Relaxed crystal structures

LiRu4B4 (P42/n), no spin, relaxed in r2SCAN:
{"group": "P4_2/n", "origin": 2, "cell": {"a": 7.117, "c": 4.175}, "sites": [["Li", "2b", 0.25, 0.25, 0.75], ["Ru", "8g", 0.1263, 0.6152, 0.1328], ["B", "8g", 0.0761, 0.5657, 0.6318]]}

LiRuB (P4/nmm), no spin, relaxed in r2SCAN:
{"group": "P4/nmm", "origin": 2, "cell": {"a": 4.003, "c": 4.801}, "sites": [["Li", "2c", 0.25, 0.25, 0.592], ["Ru", "2a", 0.75, 0.25, 0], ["B", "2c", 0.25, 0.25, 0.112]]}

LiRuB (P-421m), relaxed in r2SCAN:
{"group": "P-42_1m", "cell": {"a": 5.656, "c": 4.74}, "sites": [["Li", "4e", 0.1914, 0.6914, 0.4127], ["Ru", "2a", 0, 0, 0], ["Ru", "2c", 0, 0.5, 0.9582], ["B", "4e", 0.2588, 0.7588, 0.8882]]}

LiRuB (Pbcm), relaxed in r2SCAN:
{"group": "Pbcm", "cell": {"a": 4.711, "b": 5.647, "c": 5.667}, "sites": [["Li", "4d", 0.0828, 0.1037, 0.25], ["Ru", "4c", 0.5357, 0.25, 0], ["B", "4d", 0.3897, 0.4858, 0.25]]}
